Relaxed structures from a DFT study of W at the coincidence interface of Mo(110) with β-Si3N4(0001)

They can include metastable forms and reference structures, such as a clean host or a free molecule. Learned potentials proposed many of the starting structures, and made any amorphous part.

A periodic cell (Mo89N64Si48W), relaxed in r2SCAN with the first 43 atoms held:
202
Lattice="0 7.7175 0 -13.6428 0 0 -1.589 -1.1952 25.0863" pbc="T T T"
Mo -8.42 0.877 0.298
Mo -11.044 1.123 0.42
Mo -5.679 1.087 0.377
Mo -12.134 3.573 0.398
Mo -6.43 3.648 0.365
Mo -1.152 3.65 0.389
Mo -9.145 3.692 0.401
Mo -12.894 6.326 0.419
Mo -1.97 6.362 0.403
Mo -0.095 1.065 0.539
Mo -3.803 3.901 0.468
Mo -4.747 6.328 0.488
Mo -2.956 1.171 0.599
Mo -10.226 6.048 0.669
Mo -7.429 6.262 0.733
N -11.529 1.501 22.033
N -2.222 1.028 22.066
N -6.637 1.457 22.091
Si -14.833 2.458 22.116
N -9.056 4.964 22.099
N -4.761 5.199 22.065
N -13.46 5.405 22.12
Si -10.848 -0.092 22.189
Si -8.401 1.648 22.213
Si -4.013 3.615 22.18
N -2.261 3.849 22.215
Si -1.586 5.47 22.223
Si -7.99 6.339 22.232
N -9.079 0.025 22.329
N -4.514 -0.034 23.431
Si -12.052 2.371 23.426
N -13.751 2.521 23.428
Si -2.784 0.249 23.51
Si -5.623 1.343 23.496
Si -12.49 5.491 23.542
Si -5.175 6.053 23.508
N -11.491 -0.788 23.635
N -8.998 2.539 23.582
N -4.45 2.666 23.573
N -11.335 4.028 23.596
Si -9.538 4.213 23.588
N -6.906 6.341 23.62
N -2.11 6.243 23.74
Mo -10.156 2.355 2.578
Mo -7.411 2.399 2.602
Mo -0.171 4.973 2.603
Mo -11.984 7.514 2.644
Mo -6.502 -0.108 2.719
Mo -12.905 2.391 2.698
Mo -4.704 2.437 2.675
Mo -1.974 2.444 2.658
Mo -11.081 4.908 2.684
Mo -8.314 4.923 2.745
Mo -5.595 4.965 2.724
Mo -2.884 5.009 2.677
Mo -9.249 7.547 2.683
Mo -1.073 7.535 2.671
Mo -3.81 7.554 2.68
Mo -13.807 1.113 4.888
Mo -11.072 1.098 4.896
Mo -8.356 1.108 4.886
Mo -5.607 1.119 4.89
Mo -2.882 1.115 4.908
Mo -11.992 3.662 4.892
Mo -9.254 3.661 4.889
Mo -6.515 3.674 4.91
Mo -3.78 3.691 4.91
Mo -1.068 3.697 4.907
Mo -12.893 6.249 4.889
Mo -10.173 6.248 4.898
Mo -7.434 6.254 4.919
Mo -4.708 6.253 4.916
Mo -1.973 6.261 4.91
Mo -11.993 -0.178 7.119
Mo -9.251 -0.176 7.114
Mo -6.518 -0.176 7.142
Mo -3.782 -0.171 7.141
Mo -1.071 -0.17 7.135
Mo -12.899 2.399 7.126
Mo -10.165 2.39 7.109
Mo -7.421 2.403 7.116
Mo -4.693 2.405 7.124
Mo -1.981 2.406 7.137
Mo -13.805 4.966 7.149
Mo -11.08 4.959 7.122
Mo -8.35 4.967 7.115
Mo -5.594 4.976 7.142
Mo -2.881 4.986 7.157
Mo -11.08 1.121 9.323
Mo -8.332 1.116 9.321
Mo -5.626 1.051 9.316
Mo -9.246 3.672 9.332
Mo -6.532 3.696 9.297
Mo -10.164 6.224 9.348
Mo -7.428 6.234 9.349
Mo -12.885 6.256 9.334
Mo -2.899 1.09 9.368
Mo -13.831 1.163 9.366
W -11.96 3.664 9.383
Mo -3.786 3.695 9.389
Mo -1.081 3.701 9.391
Mo -4.727 6.242 9.433
Mo -2.001 6.271 9.421
Mo -9.194 -0.151 11.405
Mo -4.758 2.419 11.37
Mo -1.045 -0.176 11.545
Mo -12.02 -0.144 11.47
Mo -7.403 2.414 11.491
Mo -13.594 4.971 11.503
Mo -6.494 -0.089 11.627
Mo -10.197 2.343 11.588
Mo -12.895 2.357 11.588
Mo -8.319 4.842 11.555
Mo -10.975 5.027 11.592
Mo -5.671 5.039 11.648
Mo -2.081 2.273 11.725
Mo -2.868 5 11.664
Mo -3.798 -0.065 11.759
N -2.35 0.673 13.136
N -11.554 1.411 13.348
N -2.365 3.641 13.361
N -6.795 1.328 13.45
Si -4.111 3.513 13.498
N -9.138 4.979 13.52
N -4.664 5.183 13.498
Si -1.352 6.103 13.467
Si -10.901 -0.303 13.575
Si -8.533 1.593 13.579
Si -14.309 3.351 13.594
Si -8.016 6.331 13.573
N -9.171 -0.045 13.662
N -13.669 5.001 13.79
N -4.598 0.014 14.71
Si -2.839 0.254 14.806
Si -5.705 1.398 14.832
N -11.365 3.85 14.842
Si -12.044 2.223 14.853
Si -9.615 4.072 14.901
Si -5.249 6.095 14.858
N -13.784 2.463 14.977
N -8.918 2.474 15.014
N -4.619 2.768 14.974
Si -12.442 5.213 15.012
N -7.008 6.261 14.986
N -2.036 6.437 14.999
N -11.455 6.654 15.025
N -2.327 1.085 16.283
N -11.59 1.398 16.337
N -6.63 1.424 16.344
Si -1.227 2.456 16.331
N -2.276 3.879 16.283
N -4.772 5.279 16.34
Si -10.859 -0.2 16.424
N -9.1 -0.012 16.401
Si -8.386 1.604 16.416
Si -4.045 3.668 16.354
N -9.116 4.897 16.375
N -13.434 5.295 16.447
Si -1.553 5.487 16.379
Si -8.039 6.29 16.407
N -4.567 0.014 17.735
Si -2.809 0.212 17.745
Si -5.616 1.432 17.77
Si -12.113 2.267 17.762
N -13.884 2.408 17.779
N -8.865 2.47 17.848
N -4.552 2.842 17.803
N -11.391 3.877 17.797
Si -9.624 4.063 17.817
Si -5.282 6.118 17.783
N -7.047 6.279 17.842
N -2.05 6.335 17.819
Si -12.435 5.297 17.861
N -11.369 6.704 17.872
N -2.288 1.032 19.202
N -11.604 1.439 19.211
N -6.599 1.462 19.227
Si -1.229 2.445 19.219
N -2.273 3.867 19.238
N -4.794 5.263 19.224
Si -10.842 -0.152 19.293
N -9.082 0.023 19.32
Si -8.362 1.632 19.291
Si -4.033 3.671 19.251
N -9.101 4.908 19.253
N -13.434 5.345 19.287
Si -1.564 5.481 19.277
Si -8.037 6.316 19.294
Si -2.8 0.191 20.648
Si -12.102 2.321 20.624
N -13.868 2.448 20.641
N -11.359 -0.964 20.747
N -4.562 0.003 20.676
Si -5.607 1.427 20.663
N -8.862 2.483 20.728
N -4.522 2.813 20.691
N -11.383 3.932 20.715
Si -9.605 4.087 20.705
Si -12.428 5.352 20.709
Si -5.279 6.104 20.669
N -7.038 6.31 20.73
N -2.075 6.305 20.732

A periodic cell (Mo89N64Si48W), relaxed in r2SCAN with the first 43 atoms held:
202
Lattice="0 7.7175 0 -13.6428 0 0 -1.589 -1.1952 25.0863" pbc="T T T"
Mo -8.42 0.877 0.298
Mo -11.044 1.123 0.42
Mo -5.679 1.087 0.377
Mo -12.134 3.573 0.398
Mo -6.43 3.648 0.365
Mo -1.152 3.65 0.389
Mo -9.145 3.692 0.401
Mo -12.894 6.326 0.419
Mo -1.97 6.362 0.403
Mo -0.095 1.065 0.539
Mo -3.803 3.901 0.468
Mo -4.747 6.328 0.488
Mo -2.956 1.171 0.599
Mo -10.226 6.048 0.669
Mo -7.429 6.262 0.733
N -11.529 1.501 22.033
N -2.222 1.028 22.066
N -6.637 1.457 22.091
Si -14.833 2.458 22.116
N -9.056 4.964 22.099
N -4.761 5.199 22.065
N -13.46 5.405 22.12
Si -10.848 -0.092 22.189
Si -8.401 1.648 22.213
Si -4.013 3.615 22.18
N -2.261 3.849 22.215
Si -1.586 5.47 22.223
Si -7.99 6.339 22.232
N -9.079 0.025 22.329
N -4.514 -0.034 23.431
Si -12.052 2.371 23.426
N -13.751 2.521 23.428
Si -2.784 0.249 23.51
Si -5.623 1.343 23.496
Si -12.49 5.491 23.542
Si -5.175 6.053 23.508
N -11.491 -0.788 23.635
N -8.998 2.539 23.582
N -4.45 2.666 23.573
N -11.335 4.028 23.596
Si -9.538 4.213 23.588
N -6.906 6.341 23.62
N -2.11 6.243 23.74
Mo -10.157 2.356 2.577
Mo -7.412 2.399 2.602
Mo -0.172 4.974 2.603
Mo -11.985 7.514 2.644
Mo -6.503 -0.108 2.719
Mo -12.906 2.391 2.698
Mo -4.705 2.438 2.675
Mo -1.975 2.444 2.658
Mo -11.082 4.908 2.683
Mo -8.315 4.923 2.745
Mo -5.596 4.966 2.724
Mo -2.885 5.01 2.677
Mo -9.251 7.546 2.683
Mo -1.074 7.536 2.671
Mo -3.811 7.555 2.68
Mo -13.808 1.114 4.889
Mo -11.075 1.098 4.896
Mo -8.359 1.107 4.884
Mo -5.609 1.12 4.89
Mo -2.884 1.117 4.91
Mo -11.995 3.663 4.893
Mo -9.256 3.662 4.888
Mo -6.517 3.674 4.908
Mo -3.782 3.692 4.91
Mo -1.071 3.698 4.906
Mo -12.895 6.249 4.888
Mo -10.176 6.247 4.899
Mo -7.436 6.255 4.918
Mo -4.709 6.255 4.915
Mo -1.975 6.262 4.909
Mo -11.996 -0.178 7.12
Mo -9.255 -0.174 7.113
Mo -6.521 -0.174 7.141
Mo -3.785 -0.17 7.142
Mo -1.074 -0.169 7.135
Mo -12.902 2.401 7.126
Mo -10.168 2.39 7.107
Mo -7.426 2.404 7.114
Mo -4.697 2.407 7.125
Mo -1.983 2.407 7.138
Mo -13.808 4.967 7.148
Mo -11.084 4.96 7.121
Mo -8.353 4.967 7.116
Mo -5.597 4.978 7.14
Mo -2.883 4.988 7.156
Mo -11.086 1.126 9.322
Mo -8.337 1.121 9.322
Mo -5.63 1.054 9.316
Mo -9.255 3.674 9.332
W -6.535 3.698 9.3
Mo -10.169 6.228 9.347
Mo -7.434 6.239 9.347
Mo -12.889 6.255 9.333
Mo -2.901 1.089 9.369
Mo -13.835 1.162 9.365
Mo -11.962 3.662 9.38
Mo -3.788 3.696 9.389
Mo -1.082 3.702 9.392
Mo -4.731 6.243 9.433
Mo -2.005 6.269 9.422
Mo -9.199 -0.149 11.404
Mo -4.761 2.419 11.37
Mo -1.049 -0.177 11.546
Mo -12.024 -0.145 11.467
Mo -7.407 2.413 11.494
Mo -13.598 4.97 11.501
Mo -6.498 -0.089 11.629
Mo -10.203 2.34 11.59
Mo -12.9 2.358 11.587
Mo -8.323 4.84 11.554
Mo -10.98 5.031 11.591
Mo -5.676 5.046 11.645
Mo -2.082 2.274 11.726
Mo -2.873 5.001 11.666
Mo -3.803 -0.064 11.764
N -2.351 0.674 13.137
N -11.556 1.412 13.347
N -2.365 3.641 13.362
N -6.797 1.327 13.452
Si -4.111 3.51 13.498
N -9.138 4.979 13.519
N -4.662 5.18 13.497
Si -1.353 6.101 13.468
Si -10.904 -0.303 13.573
Si -8.535 1.592 13.581
Si -14.309 3.351 13.593
Si -8.017 6.332 13.572
N -9.174 -0.045 13.662
N -13.67 5.001 13.79
N -4.598 0.013 14.708
Si -2.839 0.254 14.806
Si -5.706 1.397 14.832
N -11.366 3.851 14.842
Si -12.044 2.223 14.853
Si -9.615 4.072 14.901
Si -5.249 6.093 14.856
N -13.785 2.463 14.977
N -8.919 2.474 15.015
N -4.619 2.766 14.975
Si -12.443 5.213 15.012
N -7.009 6.261 14.985
N -2.037 6.437 15
N -11.456 6.655 15.025
N -2.327 1.085 16.283
N -11.59 1.398 16.336
N -6.63 1.424 16.344
Si -1.228 2.456 16.331
N -2.277 3.879 16.283
N -4.773 5.278 16.339
Si -10.859 -0.199 16.424
N -9.1 -0.012 16.4
Si -8.387 1.604 16.417
Si -4.046 3.668 16.354
N -9.116 4.897 16.375
N -13.435 5.295 16.447
Si -1.553 5.486 16.379
Si -8.04 6.29 16.407
N -4.567 0.014 17.735
Si -2.81 0.212 17.745
Si -5.616 1.432 17.77
Si -12.113 2.267 17.762
N -13.884 2.408 17.779
N -8.865 2.471 17.849
N -4.552 2.842 17.803
N -11.391 3.877 17.797
Si -9.625 4.064 17.817
Si -5.282 6.118 17.782
N -7.047 6.279 17.841
N -2.051 6.335 17.819
Si -12.435 5.297 17.861
N -11.37 6.704 17.871
N -2.288 1.032 19.202
N -11.604 1.439 19.211
N -6.599 1.462 19.227
Si -1.229 2.445 19.219
N -2.273 3.867 19.239
N -4.795 5.263 19.224
Si -10.842 -0.152 19.293
N -9.082 0.023 19.32
Si -8.363 1.633 19.291
Si -4.033 3.671 19.251
N -9.102 4.908 19.253
N -13.434 5.345 19.287
Si -1.565 5.481 19.278
Si -8.037 6.316 19.294
Si -2.8 0.191 20.648
Si -12.102 2.321 20.624
N -13.868 2.448 20.641
N -11.359 -0.964 20.747
N -4.562 0.003 20.676
Si -5.607 1.427 20.663
N -8.862 2.483 20.728
N -4.522 2.813 20.691
N -11.383 3.932 20.715
Si -9.605 4.088 20.704
Si -12.428 5.352 20.709
Si -5.279 6.104 20.669
N -7.038 6.31 20.73
N -2.075 6.305 20.732

A periodic cell (Mo89N64Si48W), relaxed in r2SCAN with the first 43 atoms held:
202
Lattice="0 7.7175 0 -13.6428 0 0 -1.589 -1.1952 25.0863" pbc="T T T"
Mo -8.42 0.877 0.298
Mo -11.044 1.123 0.42
Mo -5.679 1.087 0.377
Mo -12.134 3.573 0.398
Mo -6.43 3.648 0.365
Mo -1.152 3.65 0.389
Mo -9.145 3.692 0.401
Mo -12.894 6.326 0.419
Mo -1.97 6.362 0.403
Mo -0.095 1.065 0.539
Mo -3.803 3.901 0.468
Mo -4.747 6.328 0.488
Mo -2.956 1.171 0.599
Mo -10.226 6.048 0.669
Mo -7.429 6.262 0.733
N -11.529 1.501 22.033
N -2.222 1.028 22.066
N -6.637 1.457 22.091
Si -14.833 2.458 22.116
N -9.056 4.964 22.099
N -4.761 5.199 22.065
N -13.46 5.405 22.12
Si -10.848 -0.092 22.189
Si -8.401 1.648 22.213
Si -4.013 3.615 22.18
N -2.261 3.849 22.215
Si -1.586 5.47 22.223
Si -7.99 6.339 22.232
N -9.079 0.025 22.329
N -4.514 -0.034 23.431
Si -12.052 2.371 23.426
N -13.751 2.521 23.428
Si -2.784 0.249 23.51
Si -5.623 1.343 23.496
Si -12.49 5.491 23.542
Si -5.175 6.053 23.508
N -11.491 -0.788 23.635
N -8.998 2.539 23.582
N -4.45 2.666 23.573
N -11.335 4.028 23.596
Si -9.538 4.213 23.588
N -6.906 6.341 23.62
N -2.11 6.243 23.74
Mo -10.156 2.355 2.577
Mo -7.411 2.399 2.602
Mo -0.171 4.973 2.603
Mo -11.984 7.514 2.644
Mo -6.501 -0.108 2.719
Mo -12.904 2.391 2.698
Mo -4.704 2.438 2.675
Mo -1.974 2.444 2.658
Mo -11.081 4.908 2.684
Mo -8.314 4.923 2.745
Mo -5.595 4.965 2.724
Mo -2.884 5.01 2.677
Mo -9.25 7.546 2.683
Mo -1.073 7.536 2.671
Mo -3.81 7.553 2.68
Mo -13.806 1.113 4.889
Mo -11.073 1.098 4.897
Mo -8.356 1.107 4.885
Mo -5.606 1.12 4.889
Mo -2.882 1.116 4.909
Mo -11.992 3.662 4.893
Mo -9.255 3.66 4.888
Mo -6.515 3.674 4.91
Mo -3.78 3.692 4.911
Mo -1.068 3.697 4.906
Mo -12.893 6.248 4.889
Mo -10.174 6.247 4.899
Mo -7.434 6.254 4.918
Mo -4.708 6.253 4.917
Mo -1.973 6.261 4.909
Mo -11.993 -0.178 7.121
Mo -9.251 -0.176 7.115
Mo -6.518 -0.176 7.141
Mo -3.781 -0.171 7.141
Mo -1.07 -0.17 7.135
Mo -12.899 2.4 7.126
Mo -10.165 2.39 7.108
Mo -7.422 2.403 7.115
Mo -4.692 2.405 7.124
Mo -1.979 2.407 7.138
Mo -13.806 4.967 7.148
Mo -11.082 4.959 7.121
Mo -8.351 4.967 7.115
Mo -5.596 4.977 7.144
Mo -2.881 4.986 7.157
Mo -5.625 1.05 9.316
Mo -11.083 1.127 9.323
Mo -8.334 1.119 9.322
Mo -9.25 3.674 9.333
Mo -6.532 3.692 9.297
Mo -10.166 6.226 9.348
Mo -12.886 6.254 9.334
Mo -2.898 1.089 9.369
Mo -13.832 1.162 9.365
Mo -11.959 3.662 9.38
Mo -3.785 3.693 9.39
Mo -1.079 3.701 9.392
W -7.429 6.236 9.352
Mo -4.724 6.242 9.432
Mo -2 6.268 9.422
Mo -9.196 -0.151 11.405
Mo -4.757 2.417 11.37
Mo -1.045 -0.177 11.545
Mo -12.022 -0.145 11.468
Mo -7.404 2.415 11.492
Mo -13.596 4.969 11.502
Mo -6.494 -0.091 11.624
Mo -10.201 2.339 11.59
Mo -12.897 2.358 11.587
Mo -8.324 4.839 11.554
Mo -10.978 5.03 11.595
Mo -5.675 5.046 11.646
Mo -2.079 2.274 11.725
Mo -2.87 5 11.665
Mo -3.799 -0.066 11.766
N -2.349 0.674 13.137
N -11.555 1.412 13.348
N -2.364 3.641 13.362
N -6.795 1.328 13.45
Si -4.11 3.512 13.497
N -9.143 4.982 13.521
N -4.663 5.181 13.496
Si -1.352 6.101 13.467
Si -10.903 -0.302 13.574
Si -8.532 1.594 13.579
Si -14.308 3.351 13.593
Si -8.018 6.331 13.571
N -9.172 -0.043 13.661
N -13.668 5.001 13.79
N -4.598 0.014 14.706
Si -2.838 0.254 14.806
Si -5.705 1.398 14.831
N -11.366 3.851 14.843
Si -12.044 2.224 14.853
Si -9.616 4.073 14.902
Si -5.25 6.094 14.855
N -13.784 2.462 14.977
N -8.918 2.475 15.014
N -4.619 2.767 14.974
Si -12.442 5.214 15.013
N -7.009 6.261 14.984
N -2.036 6.437 15
N -11.456 6.655 15.025
N -2.327 1.085 16.283
N -11.59 1.398 16.337
N -6.629 1.424 16.343
Si -1.227 2.456 16.331
N -2.276 3.879 16.283
N -4.772 5.279 16.338
Si -10.859 -0.199 16.424
N -9.099 -0.012 16.4
Si -8.386 1.604 16.416
Si -4.046 3.669 16.354
N -9.116 4.897 16.376
N -13.434 5.296 16.447
Si -1.553 5.487 16.379
Si -8.039 6.29 16.407
N -4.567 0.014 17.734
Si -2.809 0.212 17.745
Si -5.616 1.432 17.77
Si -12.113 2.267 17.762
N -13.884 2.408 17.779
N -8.865 2.47 17.848
N -4.552 2.842 17.803
N -11.391 3.877 17.797
Si -9.624 4.063 17.817
Si -5.282 6.118 17.782
N -7.047 6.279 17.841
N -2.05 6.335 17.819
Si -12.435 5.297 17.861
N -11.369 6.704 17.871
N -2.288 1.032 19.202
N -11.604 1.439 19.211
N -6.598 1.462 19.227
Si -1.229 2.445 19.219
N -2.273 3.867 19.239
N -4.794 5.264 19.223
Si -10.841 -0.152 19.293
N -9.082 0.023 19.32
Si -8.362 1.632 19.291
Si -4.033 3.671 19.251
N -9.101 4.908 19.254
N -13.434 5.345 19.287
Si -1.564 5.481 19.278
Si -8.037 6.316 19.294
Si -2.8 0.191 20.648
Si -12.102 2.321 20.624
N -13.868 2.448 20.641
N -11.359 -0.964 20.747
N -4.562 0.003 20.676
Si -5.607 1.428 20.663
N -8.862 2.483 20.728
N -4.522 2.813 20.691
N -11.383 3.932 20.715
Si -9.605 4.087 20.705
Si -12.428 5.352 20.709
Si -5.279 6.104 20.669
N -7.038 6.31 20.73
N -2.075 6.305 20.732

A periodic cell (Mo89N64Si48W), relaxed in r2SCAN with the first 43 atoms held:
202
Lattice="0 7.7175 0 -13.6428 0 0 -1.589 -1.1952 25.0863" pbc="T T T"
Mo -8.42 0.877 0.298
Mo -11.044 1.123 0.42
Mo -5.679 1.087 0.377
Mo -12.134 3.573 0.398
Mo -6.43 3.648 0.365
Mo -1.152 3.65 0.389
Mo -9.145 3.692 0.401
Mo -12.894 6.326 0.419
Mo -1.97 6.362 0.403
Mo -0.095 1.065 0.539
Mo -3.803 3.901 0.468
Mo -4.747 6.328 0.488
Mo -2.956 1.171 0.599
Mo -10.226 6.048 0.669
Mo -7.429 6.262 0.733
N -11.529 1.501 22.033
N -2.222 1.028 22.066
N -6.637 1.457 22.091
Si -14.833 2.458 22.116
N -9.056 4.964 22.099
N -4.761 5.199 22.065
N -13.46 5.405 22.12
Si -10.848 -0.092 22.189
Si -8.401 1.648 22.213
Si -4.013 3.615 22.18
N -2.261 3.849 22.215
Si -1.586 5.47 22.223
Si -7.99 6.339 22.232
N -9.079 0.025 22.329
N -4.514 -0.034 23.431
Si -12.052 2.371 23.426
N -13.751 2.521 23.428
Si -2.784 0.249 23.51
Si -5.623 1.343 23.496
Si -12.49 5.491 23.542
Si -5.175 6.053 23.508
N -11.491 -0.788 23.635
N -8.998 2.539 23.582
N -4.45 2.666 23.573
N -11.335 4.028 23.596
Si -9.538 4.213 23.588
N -6.906 6.341 23.62
N -2.11 6.243 23.74
Mo -10.156 2.356 2.577
Mo -7.411 2.399 2.602
Mo -0.172 4.973 2.603
Mo -11.984 7.514 2.643
Mo -6.502 -0.108 2.719
Mo -12.905 2.391 2.697
Mo -4.705 2.437 2.675
Mo -1.975 2.444 2.658
Mo -11.082 4.908 2.684
Mo -8.314 4.923 2.745
Mo -5.596 4.966 2.724
Mo -2.885 5.01 2.677
Mo -9.25 7.546 2.683
Mo -1.073 7.536 2.671
Mo -3.811 7.554 2.68
Mo -13.808 1.114 4.888
Mo -11.073 1.1 4.894
Mo -8.357 1.108 4.885
Mo -5.609 1.12 4.89
Mo -2.883 1.116 4.909
Mo -11.993 3.663 4.892
Mo -9.255 3.662 4.89
Mo -6.516 3.674 4.91
Mo -3.781 3.691 4.91
Mo -1.071 3.697 4.904
Mo -12.894 6.249 4.887
Mo -10.175 6.248 4.899
Mo -7.435 6.255 4.919
Mo -4.709 6.254 4.916
Mo -1.975 6.262 4.909
Mo -11.993 -0.177 7.118
Mo -9.252 -0.174 7.113
Mo -6.52 -0.175 7.142
Mo -3.785 -0.17 7.141
Mo -1.073 -0.17 7.135
Mo -12.9 2.4 7.124
Mo -10.166 2.39 7.107
Mo -7.424 2.405 7.117
Mo -4.695 2.406 7.124
Mo -1.981 2.407 7.137
Mo -13.809 4.966 7.144
Mo -11.083 4.96 7.123
Mo -8.352 4.967 7.115
Mo -5.597 4.977 7.143
Mo -2.885 4.986 7.155
Mo -11.084 1.124 9.322
Mo -8.335 1.119 9.321
Mo -5.629 1.052 9.317
Mo -9.251 3.673 9.332
Mo -6.536 3.697 9.297
Mo -10.164 6.226 9.347
Mo -7.43 6.236 9.349
W -12.89 6.255 9.331
Mo -2.902 1.092 9.368
Mo -13.833 1.161 9.363
Mo -11.96 3.662 9.378
Mo -3.787 3.697 9.389
Mo -1.081 3.703 9.391
Mo -4.729 6.243 9.433
Mo -2.002 6.27 9.419
Mo -9.197 -0.148 11.406
Mo -4.76 2.422 11.369
Mo -1.046 -0.176 11.545
Mo -12.02 -0.144 11.469
Mo -7.407 2.417 11.491
Mo -13.604 4.966 11.505
Mo -6.495 -0.088 11.628
Mo -10.2 2.342 11.588
Mo -12.898 2.359 11.588
Mo -8.323 4.844 11.555
Mo -10.979 5.033 11.591
Mo -5.674 5.041 11.648
Mo -2.08 2.274 11.725
Mo -2.869 5.001 11.666
Mo -3.801 -0.063 11.756
N -2.352 0.673 13.134
N -11.555 1.415 13.349
N -2.367 3.64 13.362
N -6.795 1.329 13.45
Si -4.113 3.514 13.498
N -9.142 4.981 13.519
N -4.664 5.184 13.497
Si -1.35 6.106 13.469
Si -10.903 -0.301 13.576
Si -8.533 1.595 13.579
Si -14.311 3.352 13.595
Si -8.018 6.332 13.573
N -9.172 -0.042 13.662
N -13.67 5.002 13.793
N -4.599 0.016 14.71
Si -2.84 0.256 14.805
Si -5.706 1.399 14.832
N -11.366 3.852 14.844
Si -12.044 2.225 14.854
Si -9.616 4.074 14.901
Si -5.251 6.096 14.857
N -13.785 2.463 14.978
N -8.918 2.476 15.014
N -4.62 2.769 14.974
Si -12.443 5.215 15.014
N -7.01 6.262 14.986
N -2.037 6.439 15
N -11.456 6.657 15.026
N -2.328 1.086 16.283
N -11.591 1.4 16.337
N -6.631 1.425 16.344
Si -1.228 2.457 16.331
N -2.277 3.88 16.283
N -4.773 5.28 16.34
Si -10.86 -0.198 16.425
N -9.1 -0.011 16.401
Si -8.387 1.606 16.417
Si -4.046 3.67 16.354
N -9.117 4.898 16.375
N -13.435 5.297 16.448
Si -1.554 5.488 16.379
Si -8.04 6.292 16.407
N -4.568 0.015 17.735
Si -2.81 0.213 17.745
Si -5.617 1.433 17.77
Si -12.113 2.268 17.762
N -13.885 2.409 17.779
N -8.866 2.472 17.848
N -4.553 2.843 17.803
N -11.391 3.878 17.798
Si -9.625 4.065 17.817
Si -5.282 6.119 17.783
N -7.048 6.28 17.842
N -2.051 6.336 17.82
Si -12.436 5.299 17.862
N -11.37 6.705 17.872
N -2.289 1.032 19.202
N -11.604 1.44 19.211
N -6.599 1.463 19.227
Si -1.229 2.446 19.219
N -2.273 3.868 19.239
N -4.795 5.264 19.224
Si -10.842 -0.151 19.293
N -9.083 0.024 19.32
Si -8.363 1.633 19.291
Si -4.034 3.671 19.251
N -9.102 4.909 19.254
N -13.435 5.345 19.288
Si -1.565 5.482 19.278
Si -8.037 6.317 19.295
Si -2.801 0.191 20.648
Si -12.102 2.321 20.625
N -13.868 2.449 20.641
N -11.359 -0.964 20.747
N -4.562 0.003 20.676
Si -5.607 1.428 20.663
N -8.862 2.483 20.729
N -4.522 2.813 20.691
N -11.383 3.932 20.715
Si -9.605 4.088 20.705
Si -12.428 5.352 20.709
Si -5.28 6.105 20.669
N -7.038 6.31 20.73
N -2.075 6.306 20.732
